Relaxed structures from a DFT study of an adlayer of NH on Si-terminated tetragonal MoSi2(112)

They can include metastable forms and reference structures, such as a clean host or a free molecule. Learned potentials proposed many of the starting structures, and made any amorphous part.

A slab (H9Mo24N9Si60), relaxed in rev-vdW-DF2 with the first 48 atoms held:
102
Lattice="12.8556 0 0 -3.222 9.6417 0 0 0 25" pbc="T T F"
Si 3.178 3.18 6
Si 9.606 3.18 6
Si -0.039 6.394 6
Si 6.389 6.394 6
Si 3.172 9.608 6
Si 9.6 9.608 6
Si 5.609 2.397 6.673
Si 12.036 2.397 6.673
Si 2.392 5.611 6.673
Si 8.82 5.611 6.673
Si -0.825 8.825 6.673
Si 5.603 8.825 6.673
Mo 1.581 1.583 7.321
Mo 8.009 1.583 7.321
Mo 4.793 4.797 7.321
Mo 11.22 4.797 7.321
Mo 1.576 8.011 7.321
Mo 8.004 8.011 7.321
Si 3.982 0.769 7.968
Si 10.41 0.769 7.968
Si 0.765 3.983 7.968
Si 7.193 3.983 7.968
Si 3.977 7.197 7.968
Si 10.404 7.197 7.968
Si 3.196 3.199 8.641
Si 9.624 3.199 8.641
Si -0.02 6.413 8.641
Si 6.407 6.413 8.641
Si 3.191 9.627 8.641
Si 9.619 9.627 8.641
Mo 5.597 2.385 9.289
Mo 12.024 2.385 9.289
Mo 2.38 5.599 9.289
Mo 8.808 5.599 9.289
Mo -0.836 8.813 9.289
Mo 5.591 8.813 9.289
Si 1.57 1.571 9.937
Si 7.997 1.571 9.937
Si 4.781 4.785 9.937
Si 11.209 4.785 9.937
Si 1.564 7.999 9.937
Si 7.992 7.999 9.937
Si 4 0.787 10.609
Si 10.428 0.787 10.609
Si 0.784 4.001 10.609
Si 7.212 4.001 10.609
Si 3.995 7.215 10.609
Si 10.423 7.215 10.609
Mo 9.627 3.195 11.211
Mo 3.184 9.616 11.223
Mo -0.017 6.425 11.278
Mo 6.404 6.403 11.321
Mo 9.6 9.618 11.303
Mo 3.214 3.202 11.403
Si 11.992 2.46 11.851
Si 8.832 5.539 11.917
Si 2.39 5.588 11.897
Si -0.842 8.843 11.902
Si 5.541 8.842 11.936
Si 5.63 2.323 12.04
Si 8.071 1.607 12.392
Si -1.599 4.828 12.506
Si 8.029 8.012 12.636
Si 1.635 8.071 12.579
Si 1.574 1.599 12.745
Si 4.889 4.784 12.673
Mo 3.939 0.772 13.201
Mo 10.437 0.86 13.197
Mo 7.304 3.958 13.181
Mo 0.711 4.082 13.158
Mo 4.012 7.176 13.185
Mo 10.427 7.161 13.173
Si 12.743 0.063 13.836
Si -0.079 6.431 13.843
Si 6.34 6.605 13.878
Si 3.45 3.021 14.202
Si -0.596 2.317 14.292
Si 9.209 2.689 14.421
Si 9.12 5.43 14.434
Si 2.185 5.907 14.376
Si -0.616 8.693 14.453
Si 5.957 8.845 14.502
Si 5.9 2.161 14.557
N 2.253 4.183 14.881
N 7.349 5.512 14.852
N -2.379 8.651 14.894
Si 3.373 8.728 14.936
N 5.471 0.455 15.006
N 7.53 2.586 15.141
N 9.744 4.085 15.386
N 4.716 3.091 15.455
N 2.963 7.061 15.5
H 10.71 4.141 15.721
H 1.877 3.925 15.8
H 4.986 4.007 15.833
H 7.016 5.231 15.779
H -2.73 8.343 15.8
N 4.819 9.119 15.834
H 4.904 0.492 15.864
H 7.489 3.192 15.972
H 3.58 6.71 16.245
H 8.129 0.355 16.349

A slab (H9Mo24N9Si60), relaxed in rev-vdW-DF2 with the first 48 atoms held:
102
Lattice="12.8556 0 0 -3.222 9.6417 0 0 0 25" pbc="T T F"
Si 3.178 3.18 6
Si 9.606 3.18 6
Si -0.039 6.394 6
Si 6.389 6.394 6
Si 3.172 9.608 6
Si 9.6 9.608 6
Si 5.609 2.397 6.673
Si 12.036 2.397 6.673
Si 2.392 5.611 6.673
Si 8.82 5.611 6.673
Si -0.825 8.825 6.673
Si 5.603 8.825 6.673
Mo 1.581 1.583 7.321
Mo 8.009 1.583 7.321
Mo 4.793 4.797 7.321
Mo 11.22 4.797 7.321
Mo 1.576 8.011 7.321
Mo 8.004 8.011 7.321
Si 3.982 0.769 7.968
Si 10.41 0.769 7.968
Si 0.765 3.983 7.968
Si 7.193 3.983 7.968
Si 3.977 7.197 7.968
Si 10.404 7.197 7.968
Si 3.196 3.199 8.641
Si 9.624 3.199 8.641
Si -0.02 6.413 8.641
Si 6.407 6.413 8.641
Si 3.191 9.627 8.641
Si 9.619 9.627 8.641
Mo 5.597 2.385 9.289
Mo 12.024 2.385 9.289
Mo 2.38 5.599 9.289
Mo 8.808 5.599 9.289
Mo -0.836 8.813 9.289
Mo 5.591 8.813 9.289
Si 1.57 1.571 9.937
Si 7.997 1.571 9.937
Si 4.781 4.785 9.937
Si 11.209 4.785 9.937
Si 1.564 7.999 9.937
Si 7.992 7.999 9.937
Si 4 0.787 10.609
Si 10.428 0.787 10.609
Si 0.784 4.001 10.609
Si 7.212 4.001 10.609
Si 3.995 7.215 10.609
Si 10.423 7.215 10.609
Mo 9.609 9.624 11.229
Mo 3.208 3.198 11.346
Mo 9.631 3.195 11.281
Mo -0.035 6.429 11.299
Mo 6.41 6.404 11.29
Mo 3.206 9.607 11.33
Si 12.018 2.401 11.809
Si 5.611 2.355 11.949
Si 2.388 5.589 11.916
Si 8.822 5.596 11.922
Si 5.586 8.818 11.96
Si -0.903 8.85 11.951
Si 8.059 1.563 12.54
Si 8.028 8.015 12.544
Si 1.617 1.635 12.555
Si 4.847 4.782 12.607
Si -1.59 4.852 12.581
Si 1.573 8.06 12.616
Mo 7.295 3.924 13.134
Mo 0.733 4.019 13.143
Mo 3.989 7.124 13.108
Mo 3.955 0.788 13.196
Mo 10.537 0.854 13.198
Mo 10.345 7.249 13.199
Si 6.3 6.556 13.837
Si 0.146 6.321 13.892
Si 9.43 2.949 14.055
Si -0.621 2.324 14.207
Si 3.369 2.963 14.21
Si 3.518 9.142 14.331
Si 5.869 2.428 14.476
Si 9.052 5.503 14.461
Si 2.364 5.938 14.538
Si -0.929 9.091 14.503
Si 9.231 9.107 14.512
Si 6.183 8.75 14.612
N 2.174 4.123 14.822
N 7.301 5.475 14.846
N 5.545 0.698 14.858
N -0.941 7.323 14.872
N 9.776 4.142 15.332
N 4.628 3.2 15.442
N 7.674 9.331 15.375
N 0.937 0.023 15.497
N 4.817 9.377 15.501
H 1.739 3.881 15.716
H 10.716 4.242 15.733
H 5.147 0.578 15.795
H 4.801 4.158 15.766
H 6.982 5.161 15.765
H -1.249 7.016 15.796
H 8.157 0.645 15.967
H 1.014 0.919 15.985
H 10.886 0.337 16.173

A slab (H9Mo24N9Si60), relaxed in rev-vdW-DF2 with the first 48 atoms held:
102
Lattice="12.8556 0 0 -3.222 9.6417 0 0 0 25" pbc="T T F"
Si 3.178 3.18 6
Si 9.606 3.18 6
Si -0.039 6.394 6
Si 6.389 6.394 6
Si 3.172 9.608 6
Si 9.6 9.608 6
Si 5.609 2.397 6.673
Si 12.036 2.397 6.673
Si 2.392 5.611 6.673
Si 8.82 5.611 6.673
Si -0.825 8.825 6.673
Si 5.603 8.825 6.673
Mo 1.581 1.583 7.321
Mo 8.009 1.583 7.321
Mo 4.793 4.797 7.321
Mo 11.22 4.797 7.321
Mo 1.576 8.011 7.321
Mo 8.004 8.011 7.321
Si 3.982 0.769 7.968
Si 10.41 0.769 7.968
Si 0.765 3.983 7.968
Si 7.193 3.983 7.968
Si 3.977 7.197 7.968
Si 10.404 7.197 7.968
Si 3.196 3.199 8.641
Si 9.624 3.199 8.641
Si -0.02 6.413 8.641
Si 6.407 6.413 8.641
Si 3.191 9.627 8.641
Si 9.619 9.627 8.641
Mo 5.597 2.385 9.289
Mo 12.024 2.385 9.289
Mo 2.38 5.599 9.289
Mo 8.808 5.599 9.289
Mo -0.836 8.813 9.289
Mo 5.591 8.813 9.289
Si 1.57 1.571 9.937
Si 7.997 1.571 9.937
Si 4.781 4.785 9.937
Si 11.209 4.785 9.937
Si 1.564 7.999 9.937
Si 7.992 7.999 9.937
Si 4 0.787 10.609
Si 10.428 0.787 10.609
Si 0.784 4.001 10.609
Si 7.212 4.001 10.609
Si 3.995 7.215 10.609
Si 10.423 7.215 10.609
Mo 3.179 9.614 11.22
Mo 9.618 9.619 11.233
Mo 3.204 3.184 11.321
Mo 9.62 3.214 11.287
Mo -0.017 6.413 11.309
Mo 6.396 6.391 11.315
Si 12.004 2.435 11.807
Si 5.637 2.341 11.853
Si 2.39 5.592 11.891
Si 8.809 5.597 11.926
Si -0.889 8.823 11.955
Si 5.553 8.844 11.973
Si 8.065 1.556 12.517
Si 1.651 1.581 12.578
Si -1.586 4.826 12.584
Si 1.624 8.059 12.613
Si 8.044 8.063 12.61
Si 4.868 4.816 12.701
Mo 3.992 7.167 13.139
Mo 4.003 0.759 13.241
Mo 10.508 0.859 13.153
Mo 0.786 3.948 13.182
Mo 7.261 3.923 13.175
Mo 10.346 7.239 13.216
Si 0.106 6.268 13.833
Si 3.389 3.12 13.851
Si 6.342 6.811 13.916
Si -0.524 2.092 14.129
Si 9.422 2.923 14.094
Si 5.824 2.237 14.281
Si 9.041 5.505 14.474
Si 2.288 6.004 14.492
Si -0.941 9.041 14.48
N 7.277 5.526 14.815
Si 9.165 9.032 14.781
N 2.435 4.247 14.891
N -0.919 7.279 14.864
Si 3.639 8.855 14.852
N 5.627 0.534 14.951
Si 6.505 9.014 14.988
N 9.776 4.143 15.34
N 3.166 7.205 15.478
N -2.212 9.625 15.541
H 10.714 4.248 15.744
H 6.935 5.154 15.704
H 2.063 3.888 15.774
H -1.208 6.975 15.796
H 5.154 0.548 15.863
N 4.991 9.262 15.874
N 7.918 8.877 16.03
H 1.108 0.803 16.144
H 3.843 6.866 16.173
H 8.187 0.474 16.439
H 8.003 8.182 16.779

A slab (H12Mo24N12Si60), relaxed in rev-vdW-DF2 with the first 48 atoms held:
108
Lattice="12.8556 0 0 -3.222 9.6417 0 0 0 25" pbc="T T F"
Si 3.178 3.18 6
Si 9.606 3.18 6
Si -0.039 6.394 6
Si 6.389 6.394 6
Si 3.172 9.608 6
Si 9.6 9.608 6
Si 5.609 2.397 6.673
Si 12.036 2.397 6.673
Si 2.392 5.611 6.673
Si 8.82 5.611 6.673
Si -0.825 8.825 6.673
Si 5.603 8.825 6.673
Mo 1.581 1.583 7.321
Mo 8.009 1.583 7.321
Mo 4.793 4.797 7.321
Mo 11.22 4.797 7.321
Mo 1.576 8.011 7.321
Mo 8.004 8.011 7.321
Si 3.982 0.769 7.968
Si 10.41 0.769 7.968
Si 0.765 3.983 7.968
Si 7.193 3.983 7.968
Si 3.977 7.197 7.968
Si 10.404 7.197 7.968
Si 3.196 3.199 8.641
Si 9.624 3.199 8.641
Si -0.02 6.413 8.641
Si 6.407 6.413 8.641
Si 3.191 9.627 8.641
Si 9.619 9.627 8.641
Mo 5.597 2.385 9.289
Mo 12.024 2.385 9.289
Mo 2.38 5.599 9.289
Mo 8.808 5.599 9.289
Mo -0.836 8.813 9.289
Mo 5.591 8.813 9.289
Si 1.57 1.571 9.937
Si 7.997 1.571 9.937
Si 4.781 4.785 9.937
Si 11.209 4.785 9.937
Si 1.564 7.999 9.937
Si 7.992 7.999 9.937
Si 4 0.787 10.609
Si 10.428 0.787 10.609
Si 0.784 4.001 10.609
Si 7.212 4.001 10.609
Si 3.995 7.215 10.609
Si 10.423 7.215 10.609
Mo 9.618 3.201 11.214
Mo 3.182 9.611 11.213
Mo 9.602 9.629 11.219
Mo -0.019 6.412 11.289
Mo 6.408 6.391 11.292
Mo 3.204 3.207 11.384
Si 11.969 2.436 11.935
Si 2.378 5.564 11.918
Si 8.825 5.557 11.93
Si -0.901 8.857 11.927
Si 5.646 2.31 12.04
Si 5.54 8.833 11.982
Si 8.118 1.58 12.419
Si 1.612 1.625 12.525
Si 8.039 8.033 12.518
Si -1.579 4.848 12.555
Si 1.623 8.067 12.631
Si 4.914 4.793 12.675
Mo 4.007 7.135 13.134
Mo 3.954 0.767 13.186
Mo 10.503 0.815 13.197
Mo 7.299 3.943 13.169
Mo 10.353 7.238 13.213
Mo 0.715 4.012 13.288
Si 0.071 6.453 13.803
Si 6.364 6.772 13.867
Si 3.542 3.018 14.19
Si -0.311 1.727 14.312
Si 9.107 5.418 14.408
Si 2.265 5.938 14.403
Si -1.047 9.199 14.415
Si 9.307 2.602 14.479
Si 6.014 2.189 14.562
Si 8.959 8.83 14.676
N 7.324 5.529 14.794
N 5.61 0.467 14.933
N 2.374 4.214 14.87
N -0.957 7.452 14.9
Si 3.577 8.771 14.866
Si 6.436 8.972 15.012
N 7.635 2.62 15.177
N -0.241 3.206 15.151
N 0.701 0.33 15.258
N 9.837 4.087 15.305
H 10.868 4.087 15.439
N 4.789 3.067 15.467
N 3.071 7.121 15.465
H 6.96 5.273 15.718
H 5.074 0.48 15.812
H 2.075 3.974 15.823
H 5.053 3.989 15.839
H -1.223 7.075 15.812
N 4.927 9.139 15.912
H 0.326 3.294 16.001
H 7.614 3.255 15.986
N 7.845 8.667 16.049
H 3.733 6.774 16.173
H 0.78 0.568 16.256
H 8.096 0.328 16.509
H 7.892 7.87 16.693

A slab (H12Mo24N12Si60), relaxed in rev-vdW-DF2 with the first 48 atoms held:
108
Lattice="12.8556 0 0 -3.222 9.6417 0 0 0 25" pbc="T T F"
Si 3.178 3.18 6
Si 9.606 3.18 6
Si -0.039 6.394 6
Si 6.389 6.394 6
Si 3.172 9.608 6
Si 9.6 9.608 6
Si 5.609 2.397 6.673
Si 12.036 2.397 6.673
Si 2.392 5.611 6.673
Si 8.82 5.611 6.673
Si -0.825 8.825 6.673
Si 5.603 8.825 6.673
Mo 1.581 1.583 7.321
Mo 8.009 1.583 7.321
Mo 4.793 4.797 7.321
Mo 11.22 4.797 7.321
Mo 1.576 8.011 7.321
Mo 8.004 8.011 7.321
Si 3.982 0.769 7.968
Si 10.41 0.769 7.968
Si 0.765 3.983 7.968
Si 7.193 3.983 7.968
Si 3.977 7.197 7.968
Si 10.404 7.197 7.968
Si 3.196 3.199 8.641
Si 9.624 3.199 8.641
Si -0.02 6.413 8.641
Si 6.407 6.413 8.641
Si 3.191 9.627 8.641
Si 9.619 9.627 8.641
Mo 5.597 2.385 9.289
Mo 12.024 2.385 9.289
Mo 2.38 5.599 9.289
Mo 8.808 5.599 9.289
Mo -0.836 8.813 9.289
Mo 5.591 8.813 9.289
Si 1.57 1.571 9.937
Si 7.997 1.571 9.937
Si 4.781 4.785 9.937
Si 11.209 4.785 9.937
Si 1.564 7.999 9.937
Si 7.992 7.999 9.937
Si 4 0.787 10.609
Si 10.428 0.787 10.609
Si 0.784 4.001 10.609
Si 7.212 4.001 10.609
Si 3.995 7.215 10.609
Si 10.423 7.215 10.609
Mo 9.617 3.207 11.211
Mo 3.181 9.612 11.215
Mo 9.603 9.626 11.221
Mo -0.024 6.413 11.29
Mo 6.405 6.393 11.29
Mo 3.212 3.196 11.382
Si 11.959 2.443 11.919
Si 2.386 5.565 11.921
Si 8.823 5.563 11.928
Si -0.902 8.848 11.927
Si 5.654 2.317 12.045
Si 5.539 8.835 11.982
Si 8.122 1.581 12.415
Si 1.615 1.623 12.524
Si 8.033 8.041 12.525
Si -1.585 4.851 12.563
Si 1.624 8.061 12.627
Si 4.915 4.786 12.68
Mo 4.005 7.131 13.138
Mo 3.956 0.763 13.194
Mo 10.497 0.827 13.198
Mo 0.726 4.02 13.232
Mo 7.328 3.95 13.18
Mo 10.342 7.233 13.222
Si 0.077 6.438 13.802
Si 6.351 6.787 13.863
Si 3.492 2.998 14.225
Si -0.275 1.717 14.275
Si 9.081 5.426 14.448
Si 2.265 5.912 14.42
Si -1.047 9.183 14.406
Si 9.264 2.645 14.482
Si 5.95 2.141 14.553
Si 8.955 8.84 14.69
N 7.29 5.545 14.79
N 2.337 4.197 14.873
N -0.957 7.439 14.894
Si 3.561 8.749 14.884
N 5.571 0.422 14.961
Si 6.423 8.992 15.016
N 7.561 2.594 15.146
N 0.718 0.322 15.243
N -0.073 3.154 15.172
H -0.974 3.611 15.334
N 9.742 4.106 15.403
N 4.763 3.054 15.459
N 3.073 7.096 15.476
H 1.703 3.862 15.626
H 6.917 5.273 15.705
H 5.037 0.429 15.84
H -1.211 7.075 15.814
H 5.022 3.954 15.88
N 4.913 9.14 15.917
H 7.509 3.229 15.954
N 7.831 8.683 16.053
H 0.814 0.65 16.214
H 10.344 4.171 16.224
H 3.729 6.744 16.186
H 8.071 0.326 16.517
H 7.875 7.898 16.711

A slab (H15Mo24N15Si60), relaxed in rev-vdW-DF2 with the first 48 atoms held:
114
Lattice="12.8556 0 0 -3.222 9.6417 0 0 0 25" pbc="T T F"
Si 3.178 3.18 6
Si 9.606 3.18 6
Si -0.039 6.394 6
Si 6.389 6.394 6
Si 3.172 9.608 6
Si 9.6 9.608 6
Si 5.609 2.397 6.673
Si 12.036 2.397 6.673
Si 2.392 5.611 6.673
Si 8.82 5.611 6.673
Si -0.825 8.825 6.673
Si 5.603 8.825 6.673
Mo 1.581 1.583 7.321
Mo 8.009 1.583 7.321
Mo 4.793 4.797 7.321
Mo 11.22 4.797 7.321
Mo 1.576 8.011 7.321
Mo 8.004 8.011 7.321
Si 3.982 0.769 7.968
Si 10.41 0.769 7.968
Si 0.765 3.983 7.968
Si 7.193 3.983 7.968
Si 3.977 7.197 7.968
Si 10.404 7.197 7.968
Si 3.196 3.199 8.641
Si 9.624 3.199 8.641
Si -0.02 6.413 8.641
Si 6.407 6.413 8.641
Si 3.191 9.627 8.641
Si 9.619 9.627 8.641
Mo 5.597 2.385 9.289
Mo 12.024 2.385 9.289
Mo 2.38 5.599 9.289
Mo 8.808 5.599 9.289
Mo -0.836 8.813 9.289
Mo 5.591 8.813 9.289
Si 1.57 1.571 9.937
Si 7.997 1.571 9.937
Si 4.781 4.785 9.937
Si 11.209 4.785 9.937
Si 1.564 7.999 9.937
Si 7.992 7.999 9.937
Si 4 0.787 10.609
Si 10.428 0.787 10.609
Si 0.784 4.001 10.609
Si 7.212 4.001 10.609
Si 3.995 7.215 10.609
Si 10.423 7.215 10.609
Mo 9.629 3.186 11.191
Mo -0.028 6.418 11.184
Mo 3.2 9.616 11.195
Mo 6.403 6.407 11.278
Mo 3.194 3.192 11.446
Mo 12.843 0.025 11.519
Si 2.332 5.617 11.923
Si -0.845 8.828 11.895
Si 5.649 2.31 12.04
Si 8.827 5.517 11.961
Si 5.498 8.877 11.998
Si 11.991 2.454 12.057
Si 11.228 4.854 12.327
Si 1.656 8.073 12.44
Si 8.102 1.653 12.522
Si 4.874 4.796 12.624
Si 8.003 8.011 12.57
Si 1.621 1.677 12.768
Mo 4.037 0.641 13.137
Mo 3.935 7.181 13.131
Mo 10.412 0.828 13.185
Mo 7.278 3.936 13.187
Mo 0.715 4.185 13.192
Mo 10.435 7.123 13.22
Si 6.229 6.644 13.759
Si 3.397 3.304 14.195
Si -0.731 5.783 14.344
Si -0.398 8.381 14.264
Si 12.718 0.004 14.371
N 2.606 1.733 14.381
Si 1.984 6.207 14.453
Si 11.778 2.585 14.559
Si 8.916 5.681 14.564
Si 6.287 8.756 14.621
N 7.13 5.565 14.799
Si 3.568 8.894 14.808
N 5.63 0.623 14.896
Si 6.163 2.398 14.914
N 2.254 4.503 14.934
N 10.093 2.203 15.049
N -2.047 8.592 15.008
Si 8.66 3.248 15.192
N -0.634 4.196 15.177
N 7.927 9.191 15.185
H 2.431 1.285 15.283
N 0.408 6.912 15.261
N -0.071 1.47 15.433
N 3.086 7.27 15.415
N 4.64 3.135 15.451
H 0.829 1.84 15.73
H 5.061 0.539 15.754
H 6.835 5.357 15.758
N 5.021 9.192 15.763
H 10.136 1.627 15.9
H 4.828 4.039 15.898
H 1.961 4.173 15.863
H -2.263 8.182 15.923
H 11.177 0.112 16.046
H -0.047 4.13 16.018
N 9.28 4.709 15.989
H 3.745 6.875 16.094
H 8.269 0.486 16.19
N 7.413 2.501 16.165
H 10.263 4.67 16.261
H 0.482 7.094 16.274
H 7.318 2.502 17.184

A slab (H15Mo24N15Si60), relaxed in rev-vdW-DF2 with the first 48 atoms held:
114
Lattice="12.8556 0 0 -3.222 9.6417 0 0 0 25" pbc="T T F"
Si 3.178 3.18 6
Si 9.606 3.18 6
Si -0.039 6.394 6
Si 6.389 6.394 6
Si 3.172 9.608 6
Si 9.6 9.608 6
Si 5.609 2.397 6.673
Si 12.036 2.397 6.673
Si 2.392 5.611 6.673
Si 8.82 5.611 6.673
Si -0.825 8.825 6.673
Si 5.603 8.825 6.673
Mo 1.581 1.583 7.321
Mo 8.009 1.583 7.321
Mo 4.793 4.797 7.321
Mo 11.22 4.797 7.321
Mo 1.576 8.011 7.321
Mo 8.004 8.011 7.321
Si 3.982 0.769 7.968
Si 10.41 0.769 7.968
Si 0.765 3.983 7.968
Si 7.193 3.983 7.968
Si 3.977 7.197 7.968
Si 10.404 7.197 7.968
Si 3.196 3.199 8.641
Si 9.624 3.199 8.641
Si -0.02 6.413 8.641
Si 6.407 6.413 8.641
Si 3.191 9.627 8.641
Si 9.619 9.627 8.641
Mo 5.597 2.385 9.289
Mo 12.024 2.385 9.289
Mo 2.38 5.599 9.289
Mo 8.808 5.599 9.289
Mo -0.836 8.813 9.289
Mo 5.591 8.813 9.289
Si 1.57 1.571 9.937
Si 7.997 1.571 9.937
Si 4.781 4.785 9.937
Si 11.209 4.785 9.937
Si 1.564 7.999 9.937
Si 7.992 7.999 9.937
Si 4 0.787 10.609
Si 10.428 0.787 10.609
Si 0.784 4.001 10.609
Si 7.212 4.001 10.609
Si 3.995 7.215 10.609
Si 10.423 7.215 10.609
Mo 9.628 3.178 11.196
Mo -0.033 6.419 11.182
Mo 3.21 9.613 11.209
Mo 6.403 6.413 11.29
Mo 3.177 3.188 11.449
Mo 12.841 0.037 11.508
Si 8.818 5.543 11.859
Si 2.315 5.628 11.935
Si -0.847 8.833 11.884
Si 5.639 2.301 12.036
Si 11.959 2.435 12.094
Si 5.523 8.812 12.155
Si 11.216 4.859 12.33
Si 1.672 8.077 12.448
Si 8.099 1.637 12.519
Si 4.811 4.778 12.536
Si 8.013 8.043 12.508
Si 1.595 1.686 12.765
Mo 4.019 0.647 13.133
Mo 7.255 3.99 13.146
Mo 10.384 0.799 13.247
Mo 0.685 4.201 13.199
Mo 10.415 7.15 13.197
Mo 3.959 7.168 13.165
Si 6.137 6.052 13.96
Si 3.347 3.315 14.201
Si -0.42 8.395 14.259
Si 12.679 0.053 14.39
N 2.574 1.736 14.375
Si 8.837 5.663 14.354
Si -0.771 5.806 14.354
Si 1.982 6.237 14.474
Si 11.7 2.625 14.599
Si 6.224 8.667 14.816
Si 3.555 8.937 14.794
N 5.598 0.664 14.86
Si 6.125 2.458 14.903
N 2.218 4.525 14.941
N -2.084 8.617 14.992
N 10.006 2.299 15.098
Si 8.547 3.358 15.213
N -0.673 4.23 15.186
N 7.884 9.279 15.196
H 2.393 1.288 15.275
N 0.393 6.931 15.26
N -0.106 1.524 15.45
N 4.593 3.16 15.442
N 6.445 7.012 15.376
N 3.096 7.297 15.418
H 5.042 0.582 15.727
H 0.79 1.917 15.727
N 4.937 9.359 15.78
H 4.795 4.071 15.872
H 1.932 4.202 15.876
N 9.044 4.903 15.913
H -2.296 8.195 15.902
H 11.133 0.251 16.02
H 10.018 1.727 15.953
H -0.1 4.167 16.036
H 7.211 6.809 16.033
H 8.142 0.71 16.06
H 3.779 6.922 16.09
N 7.349 2.54 16.179
H 0.466 7.121 16.272
H 9.847 5.068 16.523
H 7.225 2.537 17.194

A slab (H15Mo24N15Si60), relaxed in rev-vdW-DF2 with the first 48 atoms held:
114
Lattice="12.8556 0 0 -3.222 9.6417 0 0 0 25" pbc="T T F"
Si 3.178 3.18 6
Si 9.606 3.18 6
Si -0.039 6.394 6
Si 6.389 6.394 6
Si 3.172 9.608 6
Si 9.6 9.608 6
Si 5.609 2.397 6.673
Si 12.036 2.397 6.673
Si 2.392 5.611 6.673
Si 8.82 5.611 6.673
Si -0.825 8.825 6.673
Si 5.603 8.825 6.673
Mo 1.581 1.583 7.321
Mo 8.009 1.583 7.321
Mo 4.793 4.797 7.321
Mo 11.22 4.797 7.321
Mo 1.576 8.011 7.321
Mo 8.004 8.011 7.321
Si 3.982 0.769 7.968
Si 10.41 0.769 7.968
Si 0.765 3.983 7.968
Si 7.193 3.983 7.968
Si 3.977 7.197 7.968
Si 10.404 7.197 7.968
Si 3.196 3.199 8.641
Si 9.624 3.199 8.641
Si -0.02 6.413 8.641
Si 6.407 6.413 8.641
Si 3.191 9.627 8.641
Si 9.619 9.627 8.641
Mo 5.597 2.385 9.289
Mo 12.024 2.385 9.289
Mo 2.38 5.599 9.289
Mo 8.808 5.599 9.289
Mo -0.836 8.813 9.289
Mo 5.591 8.813 9.289
Si 1.57 1.571 9.937
Si 7.997 1.571 9.937
Si 4.781 4.785 9.937
Si 11.209 4.785 9.937
Si 1.564 7.999 9.937
Si 7.992 7.999 9.937
Si 4 0.787 10.609
Si 10.428 0.787 10.609
Si 0.784 4.001 10.609
Si 7.212 4.001 10.609
Si 3.995 7.215 10.609
Si 10.423 7.215 10.609
Mo 9.64 3.17 11.181
Mo -0.028 6.416 11.181
Mo 3.188 9.614 11.198
Mo 3.199 3.24 11.343
Mo 12.836 0.011 11.36
Mo 6.397 6.405 11.394
Si 2.359 5.607 11.857
Si 5.648 2.27 12.046
Si 11.999 2.441 12.03
Si 8.855 5.494 11.953
Si -0.868 8.802 11.966
Si 5.548 8.827 11.986
Si -1.589 4.854 12.366
Si 8.134 1.58 12.51
Si 1.592 8.128 12.461
Si 1.595 1.677 12.609
Si 4.964 4.632 12.619
Si 8.069 8.057 12.59
Mo 3.873 0.756 13.217
Mo 10.443 0.754 13.162
Mo 7.385 3.808 13.157
Mo 0.729 4.155 13.207
Mo 10.449 7.103 13.167
Mo 3.881 7.282 13.19
Si 6.343 6.435 14.022
Si 12.597 0.167 14.172
N 4.795 5.617 14.161
Si 2.063 5.963 14.243
Si 3.456 2.927 14.341
Si 9.135 5.538 14.539
Si -0.61 5.981 14.486
Si -0.662 8.624 14.522
Si 11.865 2.629 14.554
Si 5.771 8.942 14.586
N 7.396 5.279 14.771
Si 3.226 8.97 14.765
N 5.406 0.735 14.902
N 2.334 4.253 14.864
N -2.427 8.576 14.866
Si 6.182 2.435 14.988
N 10.235 2.087 15.07
H 4.452 5.261 15.052
Si 8.785 3.121 15.185
N -0.567 4.274 15.179
N 2.745 7.269 15.304
N 6.511 7.568 15.333
N 0.024 1.473 15.359
H 0.989 1.684 15.637
N 4.672 3.09 15.622
N -0.208 7.267 15.632
H 7.137 5.087 15.745
H 7.463 7.668 15.696
H 4.837 0.706 15.759
H 1.99 4.077 15.818
H -2.653 8.221 15.798
N 4.56 9.407 15.756
H 10.374 1.5 15.902
H 0.028 4.179 16.016
N 9.485 4.568 15.959
H 3.416 6.97 16.03
H 0.671 7.343 16.149
H 7.771 0.698 16.188
N 7.47 2.536 16.201
H 10.469 4.486 16.212
H 4.713 3.889 16.259
H 7.395 2.643 17.217
